Relaxed crystal structures

Cu2MgIn2S5 (C2221), relaxed in r2SCAN:
{"group": "C222_1", "cell": {"a": 27.856, "b": 5.564, "c": 5.548}, "sites": [["In", "4a", 0.0495, 0, 0], ["Mg", "4a", 0.2501, 0, 0], ["Cu", "4a", 0.4504, 0, 0], ["In", "4a", 0.6481, 0, 0], ["Cu", "4a", 0.851, 0, 0], ["S", "4b", 0, 0.2779, 0.25], ["S", "8c", 0.099, 0.7507, 0.278], ["S", "8c", 0.1982, 0.2382, 0.2613]]}
